Relaxed structures from a DFT study of a Si dangling bond (backed by two Si and one Ge) near the interface of HfO2/SiO2 on Si0.75Ge0.25(001) strained to Si

They can include metastable forms and reference structures, such as a clean host or a free molecule. Learned potentials proposed many of the starting structures, and made any amorphous part.

A reaction's end (FGe22H4Hf33O130Si100, net moment 1 μB), relaxed in r2SCAN:
290
Lattice="10.8885 0 0 0 10.8885 0 1.0626 -0.3853 38.1647" pbc="T T T"
O 2.858 2.76 0.079
O 8.329 8.128 0.128
Si 4.061 3.86 0.219
Si 9.49 9.268 0.197
Si 1.607 1.745 0.327
Si 2.014 7.056 0.29
Si 4.088 9.386 0.275
Si 7.219 6.977 0.401
Si 7.517 1.8 0.483
Si 9.159 3.57 0.481
Ge 2.845 0.053 1.537
Si 0.262 8.138 1.495
Si 8.534 0.051 1.629
Si 5.694 2.774 1.604
Si 3.087 5.505 1.633
Ge 5.606 8.18 1.628
Ge 8.321 5.387 1.731
Ge 0.083 2.754 1.763
Si 4.315 1.371 2.932
Ge 1.578 4.209 2.991
Si 9.829 6.787 2.956
Si 1.539 9.518 2.966
Ge 7.042 9.612 2.962
Si 6.934 4.088 3.131
Si 4.354 6.803 3.105
Si 9.785 1.29 3.17
Ge 2.954 2.735 4.349
Ge 8.424 8.159 4.341
Si 5.64 0.04 4.366
Si 8.366 2.71 4.423
Si 0.224 5.506 4.428
Si 2.932 8.195 4.366
Si 5.67 5.47 4.509
Si 0.279 10.841 4.464
Si 1.612 1.365 5.794
Si 7 1.364 5.752
Si 4.279 4.102 5.78
Si 9.759 4.092 5.771
Si 1.588 6.848 5.754
Si 7.064 6.828 5.815
Si 4.315 9.543 5.756
Si 9.763 9.517 5.768
Si 3.001 0.042 7.146
Ge 8.383 0.001 7.136
Ge 5.634 2.717 7.14
Si 0.235 2.731 7.152
Ge 2.927 5.475 7.161
Si 8.434 5.47 7.158
Ge 0.202 8.146 7.165
Si 5.681 8.188 7.16
Si 9.77 1.368 8.522
Ge 7.026 4.12 8.53
Si 4.342 6.81 8.544
Ge 1.613 9.564 8.516
Si 4.314 1.369 8.58
Si 1.567 4.097 8.552
Si 9.744 6.792 8.59
Si 7.03 9.532 8.555
Si 5.71 0.025 9.926
Si 11.1 0.005 9.889
Ge 8.384 2.701 9.938
Si 2.973 2.784 9.91
Si 11.116 5.445 9.946
Si 5.66 5.459 9.947
Ge 2.985 8.172 9.945
Si 8.382 8.178 9.935
Si 1.593 1.386 11.16
Si 9.724 4.109 11.282
Si 1.587 6.801 11.318
Si 7.002 6.831 11.29
Si 9.765 9.533 11.297
Si 4.389 9.559 11.281
Si 7.03 1.337 11.378
Si 4.341 4.095 11.367
Ge 2.996 0.086 12.552
Ge 11.078 2.658 12.556
Si 8.411 -0.034 12.716
Si 3.003 5.532 12.696
Ge 8.345 5.469 12.692
Si 11.121 8.173 12.676
Si 5.694 2.705 12.783
Ge 5.687 8.209 12.761
Ge 1.592 4.078 13.881
Si 1.655 9.576 13.899
Si 4.344 1.293 14.128
Si 9.769 1.308 14.051
Si 9.76 6.838 14.068
Si 7 4.102 14.168
Si 4.242 6.913 14.192
Ge 7.133 9.536 14.237
Si 2.644 2.49 15.248
Si 10.932 5.198 15.244
Si 0.529 0.167 15.296
Si 8.716 2.954 15.323
Si 5.843 5.761 15.445
Si 3.206 8.701 15.416
Si 8.259 7.845 15.616
O 1.509 1.41 15.7
O 9.835 4.08 15.796
Si 4.712 10.539 15.839
O 7.055 6.778 15.86
H 0.791 5.818 16.357
O 3.032 3.291 16.601
H 5.972 10.306 16.585
O 8.168 2.187 16.659
O 11.172 10.251 16.71
O 5.122 5.414 16.866
O 2.369 8.549 16.857
F 3.828 0.353 17.014
O 8.868 8.09 17.123
Si 1.224 9.354 17.707
O 6.442 3.529 18.037
Si 2.556 3.394 18.144
Si 7.835 2.708 18.157
O 1.034 4.007 18.23
O 9.986 5.919 18.162
Si 5.295 4.647 18.272
Si 9.73 7.505 18.379
O 11.145 8.277 18.43
O 9.192 3.474 18.65
O 2.612 1.95 18.828
O 3.801 4.241 18.787
Si 10.465 4.5 18.81
O 1.912 10.261 18.854
O 7.435 1.489 19.116
O 5.94 5.562 19.445
Si 2.012 0.751 19.702
O 8.931 7.73 19.802
O 11.386 1.245 20.058
O 6.612 10.07 20.144
Si 7.476 0.546 20.416
O 10.688 4.737 20.383
O 9.063 0.237 20.637
Si 6.357 5.176 20.965
O 2.868 0.549 21.054
Si 10.334 1.013 21.232
O 7.798 4.515 21.245
Si 9.151 7.983 21.394
Hf 5.959 8.789 21.471
O 5.248 4.147 21.589
O 6.349 6.648 21.67
O 10.332 8.935 21.744
O 7.004 1.225 21.796
O 3.214 5.742 21.824
Hf 9.684 4.452 21.993
O 4.112 8.215 22.049
O 9.991 2.406 22.07
O 9.281 6.57 22.243
O 7.814 8.566 22.225
O 2.818 3.126 22.331
O 1.512 7.68 22.314
Si 3.855 4.35 22.351
O 10.989 0.262 22.512
Si 2.976 7.168 22.533
O 5.353 10.264 22.737
Hf 3.11 1.016 22.955
O 11.26 4.803 23.307
Hf 0.654 9.216 23.287
Hf 7.545 6.622 23.496
O 2.545 9.936 23.46
Hf 6.539 0.838 23.69
O 4.866 1.946 23.749
O 1.551 1.797 23.895
O 3.807 4.586 24.009
O 6.436 4.991 23.979
Hf 10.397 1.522 24.13
O 8.826 4.847 24.112
O 8.37 1.961 24.164
O 3.31 7.189 24.209
O 5.843 7.598 24.206
Hf 1.812 3.812 24.331
Hf 4.403 9.176 24.287
O 11.427 7.811 24.823
Hf 10.396 6.015 24.895
O 8.697 7.435 24.949
O 10.604 10.583 24.903
O 6.186 10.132 25.049
Hf 5.005 5.905 25.145
O 3.682 0.32 25.219
Hf 7.469 3.589 25.171
O 10.966 3.061 25.421
O 1.347 5.463 25.628
O 6.547 1.654 25.705
Hf 4.51 2.181 25.883
O 2.684 2.994 26.057
O 5.555 3.994 26.091
Hf 2.123 7.299 26.168
O 3.684 8.753 26.191
O 6.67 6.252 26.483
O 3.727 6.005 26.669
O 8.571 9.751 26.683
O 9.758 5.977 26.77
Hf 6.786 -0.264 26.912
Hf 8.267 7.568 26.943
O 1.425 0.757 27.012
O 1.25 9.101 27.03
Hf 10.49 10.399 26.952
O 7.966 3.737 27.063
Hf 2.989 10.455 27.064
O 9.895 1.433 27.189
Hf 0.911 2.698 27.315
O 4.662 0.869 27.512
O 6.463 8.796 27.714
Hf 6.481 4.896 28.051
O 1.913 6.883 28.231
O 9.944 7.928 28.18
O 7.238 1.113 28.347
O 10.361 3.894 28.36
Hf 8.848 2.475 28.533
O 2.214 3.772 28.478
O 4.877 3.646 28.614
Hf 3.349 5.455 28.651
O 7.994 6.153 28.709
Hf 9.927 5.836 28.909
O 5.196 6.368 29.006
O 2.743 9.699 29.025
O 10.592 10.315 29.037
Hf 11.694 8.493 29.136
Hf 5.572 1.859 29.361
O 0.9 1.849 29.509
Hf 5.742 8.307 29.547
O 7.274 3.45 29.561
O 5.384 10.461 29.817
O 3.704 1.484 30.055
O 11.04 6.918 30.273
O 9.251 1.86 30.429
Hf 2.336 2.949 30.357
O 2.881 5.093 30.539
O 7.36 8.187 30.525
Hf 10.876 0.472 30.744
Hf 3.58 10.339 30.677
O 9.515 4.645 30.894
O 4.378 8.447 31.045
O 0.899 9.341 31.045
O 5.83 2.482 31.394
Hf 7.906 3.222 31.55
O 1.926 0.835 31.761
O 1.034 3.666 31.81
Si 10.555 4.482 32.111
Si 7.689 8.387 32.093
O 3.482 3.36 32.228
O 7.054 4.91 32.227
Hf 11.143 7.847 32.297
O 9.86 0.076 32.436
O 2.371 7.19 32.417
O 9.15 7.827 32.362
O 7.439 9.935 32.466
Hf 2.491 5.162 32.615
Si 4.813 2.579 32.669
O 7.784 1.688 32.789
O 11.212 5.792 32.779
O 6.478 7.572 32.91
O 3.193 9.816 32.857
O 4.243 1.097 33.043
Si 8.386 0.227 33.078
Si 2.73 0.455 33.148
O 4.705 5.922 33.097
Hf 4.034 7.929 33.114
O 9.736 3.563 33.211
Si 6.355 5.919 33.243
O 5.427 3.299 33.999
O 11.185 8.701 34.087
O 1.91 0.761 34.468
O 2.419 5.168 34.578
O 8.244 0.042 34.702
O 7.17 5.821 34.656
Si 9.962 3.413 34.872
O 3.397 7.584 34.973
O 11.491 2.865 35.209
O 8.772 2.485 35.415
O 9.623 4.894 35.412
O 9.246 7.451 35.395
O 3.474 2.529 35.48
Si 5.101 2.78 35.527
Si 10.746 8.118 35.518
Si 1.942 1.946 35.584
Si 8.476 6.042 35.61
Si 2.423 6.421 35.598
Si 7.79 1.218 35.711
O 6.177 1.545 35.667
O 11.804 6.951 35.884
O 5.443 3.779 36.775
O 10.813 9.197 36.763
O 1.855 1.259 37.049
O 2.841 5.85 37.066
O 7.869 5.967 37.115
O 8.117 0.753 37.215
H 5.805 9.573 37.234
H 10.724 3.627 37.332
O 4.038 7.9 37.963

A reaction's end (FGe22H4Hf33O130Si100, net moment 1 μB), relaxed in r2SCAN:
290
Lattice="10.8885 0 0 0 10.8885 0 1.0626 -0.3853 38.1647" pbc="T T T"
O 2.844 2.777 0.082
O 8.312 8.147 0.129
Si 4.051 3.873 0.221
Si 9.479 9.281 0.198
Si 1.597 1.759 0.329
Si 2.002 7.069 0.293
Si 4.073 9.4 0.279
Si 7.207 6.99 0.402
Si 7.506 1.813 0.487
Si 9.147 3.583 0.485
Ge 2.831 0.068 1.542
Si 0.248 8.151 1.497
Si 8.52 0.063 1.635
Si 5.681 2.788 1.606
Si 3.075 5.518 1.638
Ge 5.591 8.193 1.63
Ge 8.308 5.401 1.733
Ge 0.07 2.766 1.766
Si 4.299 1.39 2.935
Ge 1.562 4.224 2.996
Si 9.813 6.803 2.96
Si 1.523 9.534 2.969
Ge 7.023 9.628 2.969
Si 6.919 4.104 3.133
Si 4.338 6.819 3.11
Si 9.77 1.306 3.175
Ge 8.407 8.174 4.345
Si 5.617 0.06 4.371
Ge 2.937 2.75 4.356
Si 8.349 2.727 4.427
Si 0.207 5.522 4.433
Si 2.915 8.213 4.37
Si 0.263 -0.033 4.469
Si 5.655 5.486 4.513
Si 1.593 1.381 5.801
Si 6.981 1.383 5.756
Si 4.264 4.118 5.784
Si 9.738 4.112 5.777
Si 7.046 6.847 5.821
Si 1.57 6.866 5.758
Si 9.745 9.532 5.775
Si 4.288 9.568 5.763
Ge 8.362 0.017 7.138
Ge 5.617 2.734 7.148
Si 2.967 0.055 7.167
Si 0.214 2.747 7.155
Ge 2.913 5.495 7.162
Si 8.415 5.49 7.169
Si 5.664 8.219 7.156
Ge 11.071 8.16 7.174
Si 9.745 1.386 8.525
Si 1.546 4.117 8.547
Ge 7.005 4.142 8.541
Si 4.323 6.848 8.531
Ge 1.568 9.581 8.547
Si 4.298 1.382 8.585
Si 9.724 6.814 8.605
Si 7.015 9.55 8.564
Si 5.695 0.04 9.937
Si 11.037 0.017 9.921
Ge 8.368 2.716 9.945
Si 2.951 2.802 9.9
Si 5.643 5.513 9.932
Si 11.1 5.459 9.95
Ge 2.966 8.187 9.955
Si 8.362 8.2 9.957
Si 1.564 1.401 11.142
Si 9.71 4.124 11.288
Si 4.311 4.156 11.318
Si 1.561 6.82 11.327
Si 6.985 6.856 11.312
Si 4.377 9.57 11.291
Si 7.001 1.368 11.39
Si 9.688 9.563 11.373
Ge 2.991 0.121 12.534
Ge 11.063 2.659 12.553
Si 5.658 2.786 12.718
Si 2.972 5.53 12.698
Ge 8.343 5.486 12.7
Si 11.11 8.201 12.691
Si 8.32 0.008 12.821
Ge 5.665 8.212 12.784
Ge 1.585 4.052 13.893
Si 1.667 9.608 13.895
Si 4.338 1.384 14.023
Si 9.778 1.327 14.082
Si 9.774 6.844 14.076
Si 6.989 4.104 14.153
Si 4.217 6.89 14.197
Ge 7.023 9.55 14.385
Si 10.937 5.199 15.25
Si 0.551 0.174 15.315
Si 2.685 2.47 15.256
Si 8.71 2.972 15.329
Si 5.841 5.745 15.445
Si 3.196 8.696 15.407
Si 8.267 7.822 15.625
O 1.599 1.355 15.753
O 9.816 4.107 15.807
O 7.079 6.731 15.854
Si 5.201 9.893 15.98
H 0.807 5.812 16.359
O 3.067 3.304 16.591
O 8.171 2.198 16.663
O 11.159 10.247 16.717
F 5.005 0.367 16.82
O 2.344 8.534 16.836
O 5.129 5.405 16.873
H 5.704 8.967 17.048
O 8.878 8.056 17.135
Si 1.22 9.345 17.701
Si 2.592 3.379 18.136
O 6.474 3.546 18.069
Si 7.856 2.708 18.167
O 1.066 3.976 18.241
O 10.031 5.908 18.178
Si 5.315 4.65 18.282
Si 9.745 7.489 18.393
O 11.147 8.289 18.455
O 9.226 3.461 18.657
O 2.673 1.907 18.767
O 3.824 4.225 18.799
Si 10.499 4.483 18.82
O 1.971 10.258 18.809
O 7.461 1.486 19.122
O 5.943 5.578 19.455
Si 2.059 0.739 19.678
O 8.944 7.708 19.815
O 11.437 1.237 20.04
O 6.655 10.058 20.144
Si 7.519 0.534 20.412
O 10.721 4.722 20.393
O 9.11 0.232 20.615
O 2.911 0.542 21.032
Si 6.379 5.175 20.965
Si 10.379 1.008 21.215
O 7.821 4.513 21.234
Si 9.17 7.972 21.403
Hf 5.987 8.782 21.467
O 5.274 4.141 21.59
O 6.375 6.643 21.68
O 10.349 8.929 21.748
O 7.053 1.205 21.799
O 3.238 5.735 21.823
Hf 9.702 4.442 21.994
O 4.139 8.208 22.048
O 10.025 2.396 22.056
O 7.836 8.558 22.235
O 2.842 3.118 22.319
Si 3.877 4.342 22.347
O 9.304 6.561 22.255
O 1.539 7.677 22.306
O 11.037 0.258 22.496
Si 3.001 7.162 22.53
O 5.38 10.256 22.733
Hf 3.134 1.009 22.941
O 11.278 4.793 23.307
Hf 0.681 9.211 23.282
O 2.572 9.932 23.449
Hf 7.564 6.616 23.505
Hf 6.566 0.83 23.688
O 4.888 1.934 23.739
O 1.58 1.793 23.891
O 3.828 4.574 24.006
O 6.455 4.983 23.981
Hf 10.424 1.517 24.116
O 8.846 4.841 24.116
O 8.398 1.96 24.162
O 3.33 7.182 24.206
O 5.863 7.59 24.213
Hf 1.833 3.807 24.331
Hf 4.426 9.171 24.284
O 11.45 7.806 24.818
Hf 10.416 6.011 24.893
O 10.623 10.58 24.893
O 8.718 7.433 24.953
O 6.207 10.126 25.048
Hf 5.023 5.896 25.146
O 3.703 0.313 25.216
Hf 7.49 3.583 25.173
O 10.988 3.049 25.416
O 1.366 5.457 25.626
O 6.568 1.65 25.7
Hf 4.527 2.175 25.874
O 2.704 2.989 26.057
O 5.573 3.987 26.093
Hf 2.142 7.295 26.168
O 3.701 8.749 26.187
O 6.688 6.248 26.483
O 3.744 6.001 26.669
O 8.59 9.749 26.682
O 9.779 5.974 26.77
Hf 6.806 -0.266 26.912
Hf 8.285 7.565 26.945
Hf 10.509 10.399 26.947
O 1.443 0.754 27.009
O 1.267 9.098 27.026
O 7.983 3.734 27.065
Hf 3.008 10.452 27.061
O 9.912 1.431 27.191
Hf 0.927 2.694 27.315
O 4.678 0.87 27.509
O 6.48 8.796 27.714
Hf 6.497 4.894 28.052
O 1.929 6.881 28.229
O 9.96 7.924 28.18
O 7.253 1.112 28.346
O 10.378 3.891 28.36
Hf 8.864 2.473 28.535
O 2.229 3.77 28.478
O 4.891 3.651 28.62
Hf 3.367 5.451 28.653
O 8.011 6.15 28.709
Hf 9.944 5.833 28.909
O 5.212 6.37 29.006
O 2.759 9.697 29.023
O 10.607 10.313 29.033
Hf 0.822 8.491 29.135
Hf 5.585 1.859 29.36
O 0.912 1.846 29.507
Hf 5.753 8.309 29.546
O 7.287 3.448 29.561
O 5.396 10.464 29.817
O 3.716 1.486 30.054
O 11.056 6.918 30.273
O 9.265 1.859 30.431
Hf 2.345 2.949 30.358
O 2.889 5.094 30.54
O 7.371 8.189 30.523
Hf 10.887 0.47 30.742
Hf 3.591 10.341 30.676
O 9.527 4.645 30.893
O 4.389 8.449 31.046
O 0.911 9.342 31.044
O 5.84 2.483 31.395
Hf 7.917 3.223 31.55
O 1.935 0.837 31.76
O 1.043 3.667 31.812
Si 10.564 4.484 32.111
Si 7.699 8.387 32.093
O 3.491 3.362 32.227
O 7.061 4.91 32.226
Hf 11.152 7.849 32.297
O 9.87 0.074 32.435
O 2.38 7.192 32.417
O 9.159 7.825 32.36
O 7.45 9.934 32.469
Hf 2.501 5.164 32.616
Si 4.822 2.582 32.669
O 7.795 1.688 32.788
O 11.221 5.794 32.779
O 6.487 7.572 32.907
O 3.201 9.819 32.857
O 4.251 1.099 33.044
Si 8.396 0.228 33.079
Si 2.738 0.457 33.148
O 4.712 5.924 33.096
Hf 4.042 7.932 33.114
O 9.741 3.569 33.211
Si 6.362 5.919 33.241
O 5.432 3.304 34
O 11.188 8.706 34.086
O 1.915 0.765 34.466
O 2.425 5.174 34.58
O 8.25 0.046 34.704
O 7.174 5.823 34.655
Si 9.965 3.419 34.872
O 3.404 7.589 34.973
O 11.494 2.871 35.208
O 8.775 2.491 35.414
O 9.626 4.899 35.414
O 9.249 7.456 35.394
O 3.476 2.532 35.48
Si 5.104 2.785 35.528
Si 10.748 8.124 35.518
Si 1.944 1.951 35.583
Si 8.478 6.047 35.61
Si 2.427 6.428 35.598
Si 7.793 1.224 35.711
O 6.18 1.551 35.667
O 11.808 6.959 35.883
O 5.44 3.785 36.776
O 10.809 9.203 36.764
O 1.851 1.266 37.049
O 2.84 5.859 37.069
O 7.867 5.976 37.114
O 8.117 0.762 37.217
H 5.789 9.589 37.238
H 10.711 3.636 37.334
O 4.022 7.917 37.967

A reaction's end (FGe22H4Hf33O130Si100, net moment 1 μB), relaxed in r2SCAN:
290
Lattice="10.8885 0 0 0 10.8885 0 1.0626 -0.3853 38.1647" pbc="T T T"
O 2.841 2.765 0.078
O 8.31 8.135 0.127
Si 4.047 3.862 0.224
Si 9.475 9.271 0.202
Si 1.593 1.749 0.328
Si 1.997 7.057 0.295
Si 4.068 9.389 0.28
Si 7.204 6.98 0.402
Si 7.501 1.802 0.488
Si 9.141 3.571 0.486
Ge 2.825 0.056 1.54
Si 0.242 8.137 1.5
Si 8.513 0.051 1.635
Si 5.675 2.773 1.608
Si 3.068 5.505 1.639
Ge 5.586 8.18 1.629
Ge 8.301 5.389 1.733
Ge 0.065 2.754 1.764
Si 4.292 1.374 2.937
Ge 1.556 4.21 2.996
Si 9.806 6.789 2.961
Si 1.518 9.521 2.969
Ge 7.018 9.612 2.968
Si 6.914 4.09 3.134
Si 4.333 6.805 3.109
Si 9.764 1.292 3.174
Ge 8.4 8.158 4.347
Si 5.61 0.039 4.37
Ge 2.93 2.735 4.356
Si 8.343 2.712 4.426
Si 0.2 5.506 4.433
Si 2.909 8.198 4.368
Si 5.648 5.471 4.513
Si 0.256 10.842 4.469
Si 1.586 1.366 5.802
Si 6.971 1.365 5.75
Si 4.255 4.104 5.785
Si 9.732 4.094 5.777
Si 7.039 6.829 5.822
Si 1.564 6.852 5.754
Si 4.283 9.546 5.766
Si 9.738 9.518 5.774
Ge 8.35 0.001 7.134
Ge 5.608 2.713 7.143
Si 2.964 0.04 7.163
Si 0.206 2.73 7.157
Ge 2.902 5.48 7.161
Si 8.407 5.47 7.169
Ge 11.066 8.146 7.169
Si 5.653 8.192 7.163
Si 9.731 1.367 8.521
Si 1.54 4.102 8.547
Ge 6.996 4.115 8.536
Si 4.313 6.818 8.545
Ge 1.569 9.563 8.541
Si 4.289 1.367 8.586
Si 9.72 6.797 8.598
Si 7.003 9.533 8.56
Si 5.685 0.024 9.934
Si 11.031 -0.002 9.903
Ge 8.356 2.697 9.947
Si 2.943 2.789 9.899
Si 11.092 5.445 9.949
Si 5.629 5.462 9.94
Si 8.354 8.179 9.941
Ge 2.961 8.173 9.959
Si 1.541 1.394 11.127
Si 9.697 4.112 11.285
Si 1.558 6.801 11.329
Si 6.98 6.821 11.286
Si 9.693 9.538 11.345
Si 4.368 9.562 11.296
Si 6.997 1.34 11.394
Si 4.305 4.108 11.355
Ge 2.945 0.106 12.509
Ge 11.052 2.657 12.545
Si 2.975 5.526 12.705
Ge 8.328 5.47 12.695
Si 11.088 8.175 12.68
Si 8.339 -0.027 12.79
Si 5.657 2.726 12.762
Ge 5.673 8.185 12.756
Ge 1.565 4.061 13.889
Si 1.633 9.59 13.875
Si 4.294 1.315 14.078
Si 9.763 1.318 14.065
Si 9.741 6.84 14.081
Si 6.979 4.096 14.164
Si 4.228 6.902 14.194
Ge 7.051 9.516 14.345
Si 2.642 2.486 15.231
Si 10.918 5.202 15.233
Si 0.536 0.171 15.298
Si 8.706 2.964 15.326
Si 3.245 8.761 15.348
Si 5.043 10.371 15.331
Si 5.834 5.75 15.452
Si 8.252 7.822 15.633
O 1.569 1.362 15.749
O 9.814 4.095 15.803
O 7.056 6.745 15.894
H 0.796 5.81 16.342
O 3.064 3.28 16.59
O 8.175 2.191 16.665
O 11.169 10.242 16.706
O 2.463 8.656 16.824
O 5.111 5.393 16.874
O 8.893 8.064 17.131
Si 1.26 9.362 17.675
F 4.921 0.748 18.014
Si 2.588 3.389 18.126
O 6.487 3.552 18.07
H 4.13 1.208 18.246
Si 7.866 2.709 18.166
O 10.041 5.908 18.172
O 1.069 3.963 18.253
Si 5.321 4.647 18.282
Si 9.783 7.495 18.371
O 11.213 8.25 18.387
O 9.234 3.467 18.652
O 2.695 1.886 18.752
O 3.833 4.2 18.801
Si 10.499 4.488 18.822
O 1.931 10.273 18.839
O 7.498 1.504 19.143
O 5.937 5.58 19.456
Si 2.033 0.745 19.706
O 9.003 7.734 19.803
O 11.436 1.304 20.053
O 6.682 10.062 20.152
Si 7.535 0.542 20.421
O 10.729 4.727 20.393
O 9.129 0.24 20.632
O 2.906 0.563 21.042
Si 6.382 5.185 20.967
Si 10.383 1.035 21.231
O 7.828 4.528 21.236
Si 9.191 7.988 21.397
Hf 5.997 8.795 21.469
O 5.279 4.15 21.595
O 6.379 6.655 21.675
O 7.067 1.212 21.808
O 3.246 5.748 21.825
O 10.359 8.952 21.761
Hf 9.71 4.462 21.998
O 10.023 2.415 22.077
O 4.145 8.222 22.05
O 9.319 6.576 22.248
O 7.85 8.563 22.226
O 2.847 3.131 22.324
O 1.545 7.69 22.313
Si 3.883 4.355 22.352
O 11.061 0.282 22.499
Si 3.008 7.176 22.533
O 5.389 10.269 22.735
Hf 3.139 1.025 22.96
O 11.288 4.81 23.311
Hf 0.69 9.227 23.291
Hf 7.575 6.63 23.498
O 2.582 9.946 23.453
Hf 6.572 0.843 23.694
O 4.894 1.95 23.744
O 1.589 1.81 23.907
O 3.835 4.589 24.01
O 6.465 4.998 23.98
Hf 10.431 1.534 24.128
O 8.854 4.855 24.113
O 8.404 1.97 24.172
O 3.34 7.195 24.208
O 5.874 7.605 24.208
Hf 1.841 3.825 24.34
Hf 4.436 9.182 24.284
O 11.458 7.819 24.823
Hf 10.423 6.025 24.898
O 10.63 10.591 24.894
O 8.725 7.444 24.952
Hf 5.034 5.912 25.146
O 6.213 10.139 25.051
O 3.707 0.332 25.216
Hf 7.497 3.596 25.174
O 10.992 3.068 25.423
O 1.374 5.472 25.632
O 6.573 1.663 25.706
Hf 4.535 2.19 25.883
O 2.711 3.005 26.065
O 5.582 4.002 26.091
Hf 2.152 7.308 26.172
O 3.71 8.765 26.188
O 6.695 6.26 26.484
O 3.754 6.014 26.669
O 8.596 9.758 26.683
O 9.783 5.983 26.772
Hf 6.811 -0.256 26.916
Hf 8.291 7.575 26.946
O 1.448 0.765 27.006
O 1.274 9.109 27.029
Hf 10.514 10.408 26.95
O 7.99 3.746 27.066
Hf 3.013 10.464 27.063
O 9.916 1.441 27.189
Hf 0.933 2.704 27.32
O 4.685 0.877 27.511
O 6.487 8.804 27.716
Hf 6.503 4.903 28.052
O 1.941 6.894 28.232
O 9.966 7.934 28.181
O 7.259 1.12 28.35
O 10.382 3.901 28.362
Hf 8.87 2.482 28.536
O 2.233 3.781 28.481
O 4.898 3.655 28.611
Hf 3.373 5.46 28.654
O 8.016 6.161 28.709
Hf 9.948 5.842 28.912
O 5.218 6.375 29.007
O 2.763 9.711 29.025
O 10.612 10.323 29.032
Hf 0.827 8.5 29.137
Hf 5.591 1.868 29.363
O 0.917 1.855 29.504
Hf 5.758 8.316 29.547
O 7.292 3.456 29.561
O 5.404 10.472 29.818
O 3.722 1.495 30.053
O 11.062 6.924 30.273
O 9.271 1.868 30.431
Hf 2.35 2.956 30.359
O 2.9 5.099 30.54
O 7.375 8.192 30.524
Hf 10.892 0.478 30.743
Hf 3.6 10.35 30.678
O 9.529 4.655 30.892
O 4.394 8.457 31.045
O 0.91 9.349 31.045
O 5.843 2.492 31.395
Hf 7.921 3.231 31.552
O 1.939 0.844 31.757
O 1.045 3.675 31.809
Si 10.566 4.491 32.112
Si 7.702 8.391 32.094
O 3.492 3.366 32.229
O 7.063 4.916 32.224
Hf 11.155 7.856 32.3
O 9.872 0.08 32.433
O 2.382 7.199 32.417
O 9.162 7.829 32.36
O 7.453 9.939 32.465
Hf 2.503 5.171 32.617
Si 4.824 2.587 32.67
O 7.796 1.692 32.784
O 11.224 5.8 32.78
O 6.489 7.577 32.908
O 3.202 9.824 32.856
O 4.254 1.102 33.038
Si 8.398 0.232 33.077
Si 2.74 0.462 33.146
O 4.713 5.929 33.093
Hf 4.043 7.937 33.117
O 9.742 3.572 33.208
Si 6.363 5.924 33.241
O 5.432 3.307 34.002
O 11.187 8.71 34.089
O 1.914 0.768 34.462
O 2.428 5.174 34.578
O 8.251 0.048 34.7
O 7.174 5.824 34.654
Si 9.965 3.42 34.871
O 3.404 7.588 34.973
O 11.494 2.872 35.205
O 8.774 2.491 35.41
O 9.626 4.9 35.411
O 9.248 7.456 35.393
O 3.476 2.531 35.477
Si 5.103 2.785 35.529
Si 10.747 8.124 35.52
Si 1.944 1.951 35.582
Si 8.477 6.046 35.611
Si 2.427 6.426 35.599
Si 7.792 1.223 35.709
O 6.18 1.55 35.662
O 11.808 6.958 35.878
O 5.439 3.779 36.78
O 10.808 9.198 36.769
O 1.848 1.262 37.044
O 2.836 5.852 37.068
O 7.865 5.97 37.112
O 8.116 0.758 37.213
H 5.784 9.576 37.238
H 10.702 3.622 37.333
O 4.016 7.905 37.968
